Relaxed structures from a DFT study of Cl at the coincidence interface of Cu(111) with N-terminated WC-type TaN(0001)

They can include metastable forms and reference structures, such as a clean host or a free molecule. Learned potentials proposed many of the starting structures, and made any amorphous part.

A periodic cell (ClCu83N36Ta27), relaxed in r2SCAN with the first 30 atoms held:
147
Lattice="7.5849 4.3791 0 -7.5849 4.3791 0 0 0 23.9352" pbc="T T T"
Ta 0.839 1.458 19.832
Ta -1.682 2.921 19.832
Ta 3.375 2.921 19.832
Ta -4.218 4.385 19.832
Ta 0.839 4.386 19.832
Ta 5.896 4.386 19.832
Ta -1.69 5.837 19.832
Ta 3.367 5.837 19.832
Ta 0.846 7.3 19.832
N -3.373 2.922 20.979
N 1.684 2.921 20.979
N -0.844 7.301 20.979
N -0.844 1.462 21.097
N -5.901 4.381 21.088
N -0.844 4.381 21.088
N 4.212 4.381 21.088
N -3.372 5.841 21.097
N 1.684 5.841 21.097
Cu 0.449 0.778 22.65
Cu -0.899 2.923 22.65
Cu 4.158 2.923 22.65
Cu -4.611 5.063 22.65
Cu 0.446 5.063 22.65
Cu 5.502 5.063 22.65
Cu -2.079 5.157 22.65
Cu 2.977 5.157 22.65
Cu 1.63 7.302 22.65
Cu -3.373 2.922 22.855
Cu 1.684 2.921 22.855
Cu -0.844 7.301 22.855
Cu -2.109 2.182 0.832
Cu 0.392 2.211 0.83
Cu 2.952 2.184 0.828
Cu -5.905 4.393 0.763
Cu -3.361 4.412 0.826
Cu -0.849 4.397 0.765
Cu 1.695 4.409 0.828
Cu 4.21 4.393 0.765
Cu 6.754 4.414 0.827
Cu -2.132 6.591 0.833
Cu 0.426 6.561 0.832
Cu 2.923 6.587 0.832
Cu -0.856 1.492 2.885
Cu 1.672 1.482 2.855
Cu -4.648 3.681 2.858
Cu -2.113 3.681 2.859
Cu 0.405 3.687 2.86
Cu 2.95 3.678 2.859
Cu 5.474 3.686 2.866
Cu -3.379 5.869 2.879
Cu -0.85 5.864 2.87
Cu 1.678 5.861 2.889
Cu 4.202 5.856 2.87
Cu 0.421 8.056 2.862
Cu 0.409 0.775 4.909
Cu -3.384 2.958 4.916
Cu -0.865 2.973 4.919
Cu 1.673 2.965 4.902
Cu 4.216 2.968 4.909
Cu 2.942 5.138 4.934
Cu -4.646 5.151 4.905
Cu -2.115 5.158 4.915
Cu 0.413 5.15 4.937
Cu 5.472 5.155 4.939
Cu -0.839 7.347 4.934
Cu 1.679 7.333 4.918
Cu 0.368 2.266 6.934
Cu 2.954 2.257 6.94
Cu -5.917 4.423 6.934
Cu -2.125 2.25 6.997
Cu -3.383 4.437 6.959
Cu -0.867 4.449 6.975
Cu 1.666 4.427 6.998
Cu 4.216 4.428 6.981
Cu 6.742 4.452 7.005
Cu -2.093 6.639 6.969
Cu 0.427 6.616 7.01
Cu 2.934 6.587 6.972
Cu 1.56 1.582 8.855
Cu -4.665 3.607 8.941
Cu -2.11 3.723 9.048
Cu 0.368 3.732 9.038
Cu 2.944 3.76 9.03
Cu -3.276 5.958 8.976
Cu -0.877 1.524 9.12
Cu 5.459 3.729 9.057
Cu -0.837 5.883 9.066
Cu 1.66 5.894 9.143
Cu 4.217 5.88 9.055
Cu 0.403 8.091 9.05
Cl -4.755 5.295 10.588
Cu -3.412 2.959 10.982
Cu 1.622 2.997 10.973
Cu -0.86 7.35 10.996
Cu 0.36 0.784 11.228
Cu -0.938 2.97 11.185
Cu 4.199 2.987 11.215
Cu 0.43 5.095 11.198
Cu 5.474 5.12 11.188
Cu -2.06 5.223 11.238
Cu 2.952 5.184 11.187
Cu 1.573 7.308 11.258
N -0.85 1.474 12.765
N -5.954 4.334 12.823
N -0.837 4.384 12.775
N 4.209 4.395 12.756
N 1.676 5.836 12.783
N -3.308 5.858 12.825
N -3.383 2.942 12.855
N 1.685 2.923 12.862
N -0.844 7.298 12.889
Ta 0.85 1.452 14.012
Ta -1.684 2.916 14.019
Ta 3.377 2.909 14.011
Ta -4.223 4.393 13.998
Ta 0.845 4.374 14.025
Ta 5.897 4.384 14.017
Ta -1.675 5.828 14.045
Ta 3.373 5.835 14.02
Ta 0.846 7.283 14.047
N -0.842 1.457 15.506
N -3.369 2.916 15.507
N 1.69 2.913 15.514
N -5.898 4.376 15.52
N -0.839 4.371 15.516
N 4.215 4.377 15.504
N -3.369 5.836 15.52
N 1.691 5.831 15.517
N -0.844 7.301 15.528
Ta 0.844 1.458 16.927
Ta -1.686 2.917 16.926
Ta 3.372 2.918 16.926
Ta -4.213 4.378 16.924
Ta 0.845 4.375 16.929
Ta 5.899 4.38 16.927
Ta -1.685 5.838 16.935
Ta 3.373 5.838 16.926
Ta 0.843 7.297 16.935
N -0.843 1.461 18.346
N -3.372 2.92 18.339
N 1.686 2.919 18.34
N -5.898 4.38 18.346
N -0.842 4.378 18.346
N 4.214 4.38 18.344
N -3.373 5.839 18.346
N 1.686 5.838 18.347
N -0.844 7.3 18.343

A periodic cell (ClCu83N36Ta27), relaxed in r2SCAN with the first 30 atoms held:
147
Lattice="7.5849 4.3791 0 -7.5849 4.3791 0 0 0 23.9352" pbc="T T T"
Ta 0.839 1.458 19.832
Ta -1.682 2.921 19.832
Ta 3.375 2.921 19.832
Ta -4.218 4.385 19.832
Ta 0.839 4.386 19.832
Ta 5.896 4.386 19.832
Ta -1.69 5.837 19.832
Ta 3.367 5.837 19.832
Ta 0.846 7.3 19.832
N -3.373 2.922 20.979
N 1.684 2.921 20.979
N -0.844 7.301 20.979
N -0.844 1.462 21.097
N -5.901 4.381 21.088
N -0.844 4.381 21.088
N 4.212 4.381 21.088
N -3.372 5.841 21.097
N 1.684 5.841 21.097
Cu 0.449 0.778 22.65
Cu -0.899 2.923 22.65
Cu 4.158 2.923 22.65
Cu -4.611 5.063 22.65
Cu 0.446 5.063 22.65
Cu 5.502 5.063 22.65
Cu -2.079 5.157 22.65
Cu 2.977 5.157 22.65
Cu 1.63 7.302 22.65
Cu -3.373 2.922 22.855
Cu 1.684 2.921 22.855
Cu -0.844 7.301 22.855
Cu -2.101 2.171 0.83
Cu 0.397 2.196 0.831
Cu 2.955 2.169 0.83
Cu -5.901 4.38 0.766
Cu -3.359 4.397 0.831
Cu -0.846 4.381 0.766
Cu 1.7 4.398 0.83
Cu 4.214 4.381 0.766
Cu 6.758 4.397 0.831
Cu 0.425 6.547 0.831
Cu -2.131 6.578 0.831
Cu 2.927 6.574 0.831
Cu -0.844 1.462 2.887
Cu 1.681 1.454 2.861
Cu -4.64 3.653 2.866
Cu -2.104 3.655 2.865
Cu 0.416 3.658 2.861
Cu 2.958 3.653 2.86
Cu 5.477 3.659 2.867
Cu -3.373 5.842 2.886
Cu -0.851 5.836 2.867
Cu 1.683 5.841 2.886
Cu 4.213 5.837 2.865
Cu 0.428 8.027 2.866
Cu 0.424 0.731 4.919
Cu -3.368 2.924 4.928
Cu -0.842 2.928 4.917
Cu 1.689 2.924 4.91
Cu 4.22 2.927 4.918
Cu -4.635 5.11 4.918
Cu -2.112 5.116 4.93
Cu 0.42 5.114 4.92
Cu 2.955 5.114 4.917
Cu 5.485 5.118 4.93
Cu -0.839 7.303 4.931
Cu 1.69 7.296 4.93
Cu -2.097 2.202 6.995
Cu 0.416 2.188 6.966
Cu 2.965 2.191 6.966
Cu -5.897 4.363 6.955
Cu -3.377 4.388 6.994
Cu -0.858 4.396 6.955
Cu 1.689 4.396 6.965
Cu 4.237 4.396 6.956
Cu 6.749 4.39 6.993
Cu -2.108 6.573 6.993
Cu 0.43 6.568 6.993
Cu 2.956 6.566 6.994
Cu 1.698 1.367 8.944
Cu 0.336 3.697 8.944
Cu 3.034 3.711 8.944
Cu -4.642 3.648 9.049
Cu 5.472 3.642 9.045
Cu -2.103 3.667 9.049
Cu -0.824 5.842 9.046
Cu 4.228 5.838 9.049
Cu 0.419 8.049 9.045
Cu -0.865 1.453 9.09
Cu -3.343 5.828 9.091
Cu 1.691 5.874 9.091
Cl 1.69 2.925 10.648
Cu -3.369 2.925 10.982
Cu -0.84 7.305 10.982
Cu 0.413 0.724 11.202
Cu -0.962 2.921 11.207
Cu 4.232 2.921 11.203
Cu -4.568 5.011 11.207
Cu 0.419 5.129 11.202
Cu 5.507 5.072 11.168
Cu -2.08 5.159 11.169
Cu 3.009 5.221 11.208
Cu 1.637 7.302 11.169
N -5.9 4.394 12.748
N -0.832 4.379 12.747
N 4.204 4.376 12.748
N -0.825 1.471 12.753
N 1.683 5.822 12.753
N -3.388 5.854 12.753
N -3.372 2.923 12.867
N -0.843 7.301 12.861
N 1.685 2.923 13.003
Ta 0.842 1.457 14.029
Ta -1.687 2.923 14.022
Ta 3.375 2.925 14.028
Ta -4.213 4.381 14.022
Ta 0.838 4.384 14.029
Ta 5.894 4.394 14.007
Ta -1.694 5.831 14.008
Ta 3.371 5.843 14.022
Ta 0.856 7.301 14.008
N -0.847 1.461 15.507
N -3.371 2.922 15.514
N -5.899 4.378 15.506
N -0.848 4.383 15.506
N 4.216 4.385 15.506
N -3.37 5.839 15.507
N 1.685 5.845 15.507
N -0.843 7.301 15.499
N 1.685 2.922 15.565
Ta 0.842 1.461 16.934
Ta -1.687 2.922 16.926
Ta 3.371 2.922 16.934
Ta -4.214 4.381 16.926
Ta 0.841 4.382 16.935
Ta 5.899 4.381 16.922
Ta -1.686 5.842 16.923
Ta 3.37 5.842 16.926
Ta 0.841 7.301 16.923
N -0.845 1.461 18.346
N -3.372 2.921 18.338
N 1.685 2.922 18.345
N -5.901 4.38 18.345
N -0.846 4.383 18.346
N 4.215 4.382 18.345
N -3.371 5.841 18.346
N 1.684 5.843 18.346
N -0.844 7.301 18.338

A periodic cell (ClCu83N36Ta27), relaxed in r2SCAN with the first 30 atoms held:
147
Lattice="7.5849 4.3791 0 -7.5849 4.3791 0 0 0 23.9352" pbc="T T T"
Ta 0.839 1.458 19.832
Ta -1.682 2.921 19.832
Ta 3.375 2.921 19.832
Ta -4.218 4.385 19.832
Ta 0.839 4.386 19.832
Ta 5.896 4.386 19.832
Ta -1.69 5.837 19.832
Ta 3.367 5.837 19.832
Ta 0.846 7.3 19.832
N -3.373 2.922 20.979
N 1.684 2.921 20.979
N -0.844 7.301 20.979
N -0.844 1.462 21.097
N -5.901 4.381 21.088
N -0.844 4.381 21.088
N 4.212 4.381 21.088
N -3.372 5.841 21.097
N 1.684 5.841 21.097
Cu 0.449 0.778 22.65
Cu -0.899 2.923 22.65
Cu 4.158 2.923 22.65
Cu -4.611 5.063 22.65
Cu 0.446 5.063 22.65
Cu 5.502 5.063 22.65
Cu -2.079 5.157 22.65
Cu 2.977 5.157 22.65
Cu 1.63 7.302 22.65
Cu -3.373 2.922 22.855
Cu 1.684 2.921 22.855
Cu -0.844 7.301 22.855
Cu -2.102 2.173 0.833
Cu 0.397 2.199 0.834
Cu 2.953 2.173 0.833
Cu -5.903 4.383 0.767
Cu -3.356 4.403 0.831
Cu -0.845 4.383 0.769
Cu 1.699 4.401 0.832
Cu 4.211 4.385 0.767
Cu 6.757 4.4 0.833
Cu -2.132 6.577 0.833
Cu 0.425 6.551 0.833
Cu 2.926 6.579 0.834
Cu -0.844 1.469 2.89
Cu 1.68 1.462 2.871
Cu -4.638 3.665 2.865
Cu -2.102 3.659 2.869
Cu 0.418 3.664 2.869
Cu 2.956 3.66 2.867
Cu 5.475 3.664 2.866
Cu -0.847 5.842 2.872
Cu 1.685 5.848 2.89
Cu 4.213 5.843 2.871
Cu -3.376 5.851 2.89
Cu 0.427 8.034 2.869
Cu 0.425 0.729 4.922
Cu -3.368 2.936 4.935
Cu -0.84 2.933 4.928
Cu 1.697 2.933 4.926
Cu 4.222 2.936 4.934
Cu -4.632 5.124 4.935
Cu -2.117 5.131 4.917
Cu 0.427 5.128 4.931
Cu 2.967 5.13 4.922
Cu 5.484 5.122 4.934
Cu -0.838 7.313 4.934
Cu 1.697 7.314 4.931
Cu 0.427 2.157 6.938
Cu -0.882 4.423 6.92
Cu 1.73 4.422 6.948
Cu -2.105 2.202 6.999
Cu 2.97 2.205 7.003
Cu -5.89 4.39 6.979
Cu -3.374 4.401 7.003
Cu 4.227 4.397 6.98
Cu 6.743 4.402 7.006
Cu -2.105 6.586 7
Cu 0.437 6.594 6.999
Cu 2.951 6.58 7.005
Cl 0.412 3.618 9.037
Cu -0.856 5.89 9.048
Cu -0.88 1.42 9.144
Cu 1.752 1.383 9.061
Cu -4.64 3.656 9.056
Cu -2.155 3.692 9.066
Cu 3.051 3.692 9.063
Cu 5.478 3.661 9.06
Cu 4.23 5.845 9.062
Cu -3.364 5.863 9.131
Cu 1.718 5.915 9.141
Cu 0.434 8.063 9.063
Cu -3.404 2.93 10.996
Cu 1.698 2.93 10.988
Cu -0.845 7.31 10.994
Cu 0.437 0.788 11.208
Cu 4.157 2.926 11.203
Cu -4.614 5.083 11.201
Cu 5.494 5.059 11.2
Cu -2.089 5.167 11.194
Cu 2.97 5.165 11.204
Cu 1.631 7.32 11.2
Cu -1.002 2.898 11.304
Cu 0.425 5.147 11.292
N -0.841 1.462 12.774
N -5.899 4.381 12.754
N -0.845 4.381 12.752
N 4.216 4.382 12.754
N -3.369 5.847 12.756
N 1.692 5.838 12.775
N -3.366 2.922 12.875
N 1.672 2.922 12.861
N -0.846 7.304 12.872
Ta 0.842 1.457 14.02
Ta -1.686 2.921 14.035
Ta 3.372 2.924 14.015
Ta -4.217 4.387 14.018
Ta 0.84 4.385 14.027
Ta 5.896 4.386 14.021
Ta -1.689 5.836 14.021
Ta 3.372 5.837 14.021
Ta 0.847 7.299 14.021
N -0.843 1.461 15.512
N -3.372 2.921 15.515
N 1.685 2.921 15.511
N -5.899 4.38 15.506
N -0.845 4.382 15.51
N 4.213 4.381 15.508
N -3.373 5.842 15.505
N 1.684 5.842 15.512
N -0.843 7.3 15.514
Ta 0.843 1.462 16.926
Ta -1.687 2.921 16.93
Ta 3.37 2.921 16.924
Ta -4.215 4.382 16.926
Ta 0.842 4.381 16.927
Ta 5.899 4.381 16.927
Ta -1.687 5.842 16.926
Ta 3.37 5.841 16.927
Ta 0.841 7.301 16.927
N -0.843 1.462 18.346
N -3.373 2.922 18.34
N 1.685 2.921 18.339
N -5.9 4.381 18.344
N -0.844 4.382 18.345
N 4.213 4.381 18.344
N -3.372 5.842 18.345
N 1.684 5.841 18.346
N -0.844 7.301 18.339

A periodic cell (ClCu83N36Ta27), relaxed in r2SCAN with the first 30 atoms held:
147
Lattice="7.5849 4.3791 0 -7.5849 4.3791 0 0 0 23.9352" pbc="T T T"
Ta 0.839 1.458 19.832
Ta -1.682 2.921 19.832
Ta 3.375 2.921 19.832
Ta -4.218 4.385 19.832
Ta 0.839 4.386 19.832
Ta 5.896 4.386 19.832
Ta -1.69 5.837 19.832
Ta 3.367 5.837 19.832
Ta 0.846 7.3 19.832
N -3.373 2.922 20.979
N 1.684 2.921 20.979
N -0.844 7.301 20.979
N -0.844 1.462 21.097
N -5.901 4.381 21.088
N -0.844 4.381 21.088
N 4.212 4.381 21.088
N -3.372 5.841 21.097
N 1.684 5.841 21.097
Cu 0.449 0.778 22.65
Cu -0.899 2.923 22.65
Cu 4.158 2.923 22.65
Cu -4.611 5.063 22.65
Cu 0.446 5.063 22.65
Cu 5.502 5.063 22.65
Cu -2.079 5.157 22.65
Cu 2.977 5.157 22.65
Cu 1.63 7.302 22.65
Cu -3.373 2.922 22.855
Cu 1.684 2.921 22.855
Cu -0.844 7.301 22.855
Cu -2.103 2.169 0.828
Cu 0.397 2.197 0.828
Cu 2.957 2.171 0.831
Cu -5.902 4.381 0.765
Cu -3.36 4.398 0.831
Cu -0.845 4.38 0.765
Cu 1.702 4.398 0.831
Cu 4.212 4.38 0.765
Cu 6.756 4.397 0.828
Cu 0.425 6.546 0.831
Cu -2.13 6.573 0.831
Cu 2.925 6.578 0.832
Cu -0.843 1.463 2.879
Cu 1.684 1.458 2.859
Cu -4.645 3.661 2.869
Cu -2.103 3.652 2.86
Cu 0.421 3.658 2.86
Cu 2.963 3.656 2.867
Cu 5.476 3.655 2.86
Cu -3.371 5.842 2.889
Cu -0.846 5.828 2.868
Cu 1.685 5.842 2.889
Cu 4.209 5.837 2.861
Cu 0.427 8.029 2.861
Cu 0.433 0.731 4.91
Cu -3.384 2.935 4.91
Cu -0.837 2.934 4.91
Cu 1.712 2.937 4.909
Cu 4.228 2.924 4.933
Cu -4.631 5.122 4.932
Cu -2.107 5.11 4.933
Cu 0.43 5.111 4.932
Cu 2.957 5.12 4.933
Cu 5.479 5.112 4.912
Cu -0.836 7.282 4.909
Cu 1.687 7.304 4.932
Cu -2.161 2.231 6.906
Cu 0.491 2.231 6.899
Cu 6.745 4.315 6.905
Cu 2.973 2.195 7.003
Cu -5.877 4.377 6.976
Cu -3.371 4.399 7.004
Cu -0.837 4.403 6.977
Cu 1.693 4.401 7.001
Cu 4.207 4.377 6.978
Cu -2.109 6.562 7.005
Cu 0.441 6.568 7.003
Cu 2.944 6.567 7.004
Cl -0.808 1.476 8.801
Cu 1.774 1.445 9.074
Cu -4.643 3.645 9.063
Cu 5.424 3.599 9.073
Cu -2.124 3.732 9.073
Cu 0.439 3.711 9.07
Cu 2.954 3.671 9.064
Cu -3.365 5.844 9.14
Cu -0.825 5.838 9.063
Cu 1.691 5.845 9.139
Cu 4.171 5.825 9.07
Cu 0.466 7.998 9.07
Cu -3.371 2.926 10.998
Cu 1.693 2.928 10.999
Cu -0.84 7.299 10.998
Cu 4.171 2.923 11.207
Cu -4.608 5.074 11.206
Cu 0.458 5.059 11.206
Cu -2.08 5.153 11.206
Cu 2.986 5.17 11.206
Cu 1.624 7.302 11.206
Cu 0.469 0.774 11.263
Cu -0.898 2.942 11.263
Cu 5.494 5.055 11.259
N -0.844 1.463 12.742
N -5.89 4.378 12.771
N -0.843 4.394 12.771
N 4.204 4.377 12.772
N -3.372 5.842 12.766
N 1.685 5.842 12.758
N -3.369 2.921 12.874
N 1.683 2.92 12.874
N -0.844 7.304 12.874
Ta 0.841 1.458 14.029
Ta -1.681 2.924 14.028
Ta 3.373 2.919 14.023
Ta -4.213 4.386 14.024
Ta 0.84 4.384 14.02
Ta 5.896 4.385 14.027
Ta -1.69 5.84 14.023
Ta 3.369 5.837 14.02
Ta 0.847 7.303 14.02
N -0.844 1.462 15.508
N -3.37 2.921 15.515
N 1.684 2.921 15.516
N -5.899 4.381 15.511
N -0.843 4.383 15.511
N 4.212 4.381 15.511
N -3.372 5.841 15.512
N 1.685 5.841 15.507
N -0.843 7.302 15.515
Ta 0.842 1.462 16.928
Ta -1.686 2.922 16.928
Ta 3.37 2.921 16.928
Ta -4.214 4.381 16.928
Ta 0.842 4.381 16.927
Ta 5.898 4.381 16.928
Ta -1.686 5.842 16.928
Ta 3.37 5.841 16.927
Ta 0.842 7.301 16.927
N -0.844 1.462 18.346
N -3.372 2.921 18.34
N 1.685 2.922 18.34
N -5.9 4.381 18.345
N -0.844 4.381 18.345
N 4.213 4.381 18.345
N -3.372 5.841 18.347
N 1.684 5.841 18.346
N -0.844 7.301 18.34

A periodic cell (ClCu84N36Ta27), relaxed in r2SCAN with the first 30 atoms held:
148
Lattice="7.5849 4.3791 0 -7.5849 4.3791 0 0 0 23.9352" pbc="T T T"
Ta 0.839 1.458 19.832
Ta -1.682 2.921 19.832
Ta 3.375 2.921 19.832
Ta -4.218 4.385 19.832
Ta 0.839 4.386 19.832
Ta 5.896 4.386 19.832
Ta -1.69 5.837 19.832
Ta 3.367 5.837 19.832
Ta 0.846 7.3 19.832
N -3.373 2.922 20.979
N 1.684 2.921 20.979
N -0.844 7.301 20.979
N -0.844 1.462 21.097
N -5.901 4.381 21.088
N -0.844 4.381 21.088
N 4.212 4.381 21.088
N -3.372 5.841 21.097
N 1.684 5.841 21.097
Cu 0.449 0.778 22.65
Cu -0.899 2.923 22.65
Cu 4.158 2.923 22.65
Cu -4.611 5.063 22.65
Cu 0.446 5.063 22.65
Cu 5.502 5.063 22.65
Cu -2.079 5.157 22.65
Cu 2.977 5.157 22.65
Cu 1.63 7.302 22.65
Cu -3.373 2.922 22.855
Cu 1.684 2.921 22.855
Cu -0.844 7.301 22.855
Cu -5.911 4.371 0.747
Cu 4.204 4.373 0.749
Cu -2.114 2.159 0.816
Cu 0.387 2.188 0.81
Cu 2.949 2.159 0.815
Cu -3.368 4.391 0.816
Cu -0.857 4.369 0.751
Cu 1.69 4.387 0.817
Cu 6.748 4.391 0.811
Cu 0.416 6.535 0.817
Cu -2.14 6.565 0.813
Cu 2.911 6.564 0.814
Cu -0.862 1.446 2.844
Cu 1.665 1.438 2.824
Cu -4.664 3.638 2.829
Cu -2.131 3.634 2.837
Cu 0.397 3.636 2.83
Cu 2.944 3.637 2.831
Cu 5.463 3.641 2.822
Cu -0.869 5.805 2.839
Cu 4.184 5.819 2.838
Cu 0.409 8.008 2.824
Cu -3.386 5.824 2.86
Cu 1.662 5.813 2.862
Cu 0.398 0.702 4.855
Cu -3.427 2.91 4.881
Cu -0.877 2.897 4.861
Cu 1.667 2.9 4.857
Cu 4.222 2.915 4.863
Cu -4.66 5.087 4.872
Cu -2.143 5.075 4.904
Cu 0.392 5.064 4.895
Cu 2.924 5.081 4.898
Cu 5.453 5.094 4.861
Cu -0.861 7.26 4.862
Cu 1.651 7.262 4.869
Cu 3.004 2.214 6.842
Cu 0.385 2.149 6.879
Cu -2.202 2.202 6.864
Cu -5.943 4.313 6.876
Cu -0.894 4.309 6.931
Cu 6.712 4.32 6.876
Cu 4.207 4.376 6.925
Cu -2.119 6.516 6.935
Cu 0.39 6.495 6.919
Cu 2.88 6.529 6.949
Cu 1.664 4.331 6.953
Cu -3.439 4.373 6.99
Cu 1.927 1.449 8.717
Cu -1.125 1.423 8.787
Cu 0.361 7.891 8.931
Cu -4.717 3.577 9.022
Cu -2.171 3.613 9.042
Cu 0.375 3.61 8.951
Cu 2.964 3.647 9.009
Cu 5.415 3.565 8.953
Cu -0.867 5.708 8.958
Cu 4.1 5.801 8.992
Cu 1.621 5.744 9.073
Cu -3.332 5.787 9.129
Cl 0.46 1.311 10.303
Cu -1.011 7.037 10.873
Cu -3.48 2.821 10.983
Cu 1.754 2.995 10.983
Cu 5.282 4.951 11.031
Cu 1.586 7.132 11.088
Cu 4.124 2.812 11.197
Cu -4.627 4.936 11.209
Cu -2.189 5.013 11.206
Cu 0.337 4.956 11.15
Cu 2.882 5.093 11.202
Cu -1.106 2.873 11.265
Cu -0.008 0.014 11.928
N -5.823 4.412 12.813
N -0.834 4.382 12.774
N 4.234 4.383 12.772
N -3.374 5.85 12.781
N 1.68 5.862 12.77
N -0.855 7.284 12.839
N -0.857 1.54 12.86
N -3.365 2.934 12.882
N 1.683 2.909 12.87
Ta 3.377 2.933 14.022
Ta -4.191 4.388 14.05
Ta 0.851 4.391 14.017
Ta -1.686 5.838 14.022
Ta 3.371 5.838 14.018
Ta 0.846 1.466 14.062
Ta -1.694 2.945 14.064
Ta 5.897 4.397 14.063
Ta 0.858 7.309 14.053
N -0.845 1.469 15.543
N -3.369 2.925 15.536
N 1.691 2.933 15.521
N -5.892 4.383 15.533
N -0.839 4.391 15.519
N 4.215 4.387 15.517
N -3.365 5.849 15.518
N 1.69 5.845 15.513
N -0.839 7.306 15.521
Ta 0.845 1.466 16.941
Ta -1.684 2.926 16.943
Ta 3.373 2.926 16.931
Ta -4.211 4.386 16.939
Ta 0.845 4.386 16.93
Ta 5.901 4.384 16.939
Ta -1.682 5.847 16.931
Ta 3.372 5.845 16.932
Ta 0.844 7.304 16.936
N -3.372 2.923 18.345
N 1.687 2.926 18.343
N -0.841 4.386 18.348
N 4.213 4.383 18.348
N -3.369 5.845 18.349
N 1.686 5.842 18.349
N -0.842 7.302 18.344
N -0.842 1.464 18.353
N -5.899 4.383 18.35

A slab (ClCu84N36Ta27), relaxed in r2SCAN with the first 30 atoms held:
148
Lattice="7.5849 4.3791 0 -7.5849 4.3791 0 0 0 35.15" pbc="T T F"
Ta 0.838 1.462 13.418
Ta -1.683 2.925 13.418
Ta 3.374 2.925 13.418
Ta -4.218 4.389 13.418
Ta 0.839 4.39 13.418
Ta 5.895 4.39 13.418
Ta -1.69 5.841 13.418
Ta 3.366 5.841 13.418
Ta 0.846 7.304 13.418
N -3.373 2.926 14.565
N 1.684 2.925 14.565
N -0.845 7.305 14.565
N -0.845 1.466 14.683
N -5.901 4.385 14.675
N -0.845 4.385 14.675
N 4.212 4.385 14.675
N -3.373 5.845 14.683
N 1.684 5.845 14.683
Cu 0.448 0.782 16.236
Cu -0.899 2.927 16.236
Cu 4.157 2.927 16.236
Cu -4.612 5.067 16.236
Cu 0.445 5.067 16.236
Cu 5.502 5.067 16.236
Cu -2.08 5.161 16.236
Cu 2.977 5.161 16.236
Cu 1.629 7.306 16.236
Cu -3.373 2.926 16.441
Cu 1.684 2.925 16.441
Cu -0.845 7.305 16.441
N -0.844 1.464 6.495
N -3.372 2.924 6.495
N 1.684 2.924 6.495
N -5.901 4.383 6.495
N -0.844 4.383 6.495
N 4.213 4.383 6.495
N -3.372 5.843 6.495
N 1.684 5.843 6.495
N -0.844 7.303 6.495
Ta 0.84 1.467 7.538
Ta -1.688 2.926 7.538
Ta 3.368 2.927 7.539
Ta -4.217 4.386 7.538
Ta 0.84 4.386 7.538
Ta 5.896 4.386 7.539
Ta -1.688 5.846 7.538
Ta 3.368 5.846 7.538
Ta 0.84 7.306 7.538
N -0.845 1.466 9.103
N -3.373 2.926 9.103
N 1.683 2.926 9.104
N -5.902 4.386 9.103
N -0.845 4.386 9.103
N 4.211 4.386 9.103
N -3.374 5.845 9.103
N 1.683 5.845 9.103
N -0.845 7.305 9.103
Ta 0.841 1.466 10.509
Ta -1.688 2.926 10.509
Ta 3.369 2.926 10.509
Ta -4.216 4.385 10.509
Ta 0.841 4.385 10.509
Ta 5.897 4.385 10.509
Ta -1.687 5.845 10.509
Ta 3.369 5.845 10.509
Ta 0.84 7.305 10.509
N -0.845 1.466 11.931
N -3.373 2.926 11.925
N 1.683 2.926 11.925
N -5.901 4.385 11.931
N -0.845 4.386 11.93
N 4.212 4.385 11.93
N -3.373 5.845 11.931
N 1.683 5.845 11.931
N -0.845 7.305 11.925
Cu -5.902 4.384 18.298
Cu -0.845 4.384 18.298
Cu 4.211 4.383 18.298
Cu -2.104 2.173 18.365
Cu 0.398 2.199 18.366
Cu 2.953 2.174 18.365
Cu -3.358 4.399 18.369
Cu 1.698 4.4 18.364
Cu 6.755 4.4 18.364
Cu -2.13 6.577 18.366
Cu 0.425 6.553 18.367
Cu 2.927 6.577 18.365
Cu -0.846 1.464 20.435
Cu 1.68 1.456 20.414
Cu -4.643 3.657 20.413
Cu -2.1 3.653 20.413
Cu 0.415 3.659 20.411
Cu 2.954 3.654 20.411
Cu 5.473 3.658 20.411
Cu -3.374 5.845 20.437
Cu -0.847 5.835 20.413
Cu 1.683 5.843 20.434
Cu 4.209 5.834 20.414
Cu 0.426 8.034 20.41
Cu 0.421 0.732 22.488
Cu -3.371 2.924 22.472
Cu -0.839 2.923 22.489
Cu 1.685 2.924 22.475
Cu 4.213 2.929 22.489
Cu -4.637 5.111 22.485
Cu -2.107 5.112 22.485
Cu 0.42 5.111 22.488
Cu 2.949 5.112 22.488
Cu 5.476 5.111 22.487
Cu -0.843 7.302 22.475
Cu 1.681 7.302 22.489
Cu -2.109 2.198 24.546
Cu 2.952 2.19 24.546
Cu -5.895 4.381 24.549
Cu -0.847 4.38 24.549
Cu 1.685 4.381 24.547
Cu 6.742 4.381 24.547
Cu -2.11 6.57 24.546
Cu 2.952 6.578 24.546
Cu 0.431 2.188 24.558
Cu -3.371 4.382 24.55
Cu 4.213 4.393 24.56
Cu 0.412 6.567 24.558
Cu -0.844 1.464 26.594
Cu 1.707 1.452 26.634
Cu 2.95 3.65 26.595
Cu 5.48 3.649 26.594
Cu -4.625 3.658 26.629
Cu -2.113 3.657 26.629
Cu 0.421 3.655 26.595
Cu -3.369 5.833 26.628
Cu -0.861 5.831 26.631
Cu 1.69 5.843 26.593
Cu 4.216 5.865 26.633
Cu 0.425 8.034 26.594
Cu 0.409 0.727 28.64
Cu -0.808 2.903 28.622
Cu 1.684 2.936 28.641
Cu 4.214 2.961 28.621
Cu 0.436 5.106 28.639
Cu 2.939 5.102 28.64
Cu 5.49 5.101 28.64
Cu -0.84 7.316 28.638
Cu 1.652 7.282 28.619
Cu -3.369 2.867 28.706
Cu -4.68 5.139 28.707
Cu -2.061 5.138 28.706
Cl -3.371 4.375 30.523
